Relaxed crystal structures

TmFe2B2 (I4/mmm), relaxed in r2SCAN:
{"group": "I4/mmm", "cell": {"a": 3.455, "c": 9.381}, "sites": [["Tm", "2a", 0, 0, 0], ["Fe", "4d", 0, 0.5, 0.25], ["B", "4e", 0, 0, 0.3898]]}

GdFe4B (P6/mmm), relaxed in r2SCAN:
{"group": "P6/mmm", "cell": {"a": 5.093, "c": 7.072}, "sites": [["Gd", "1a", 0, 0, 0], ["Gd", "1b", 0, 0, 0.5], ["Fe", "2c", "1/3", "2/3", 0], ["Fe", "6i", 0.5, 0, 0.2851], ["B", "2d", "1/3", "2/3", 0.5]]}
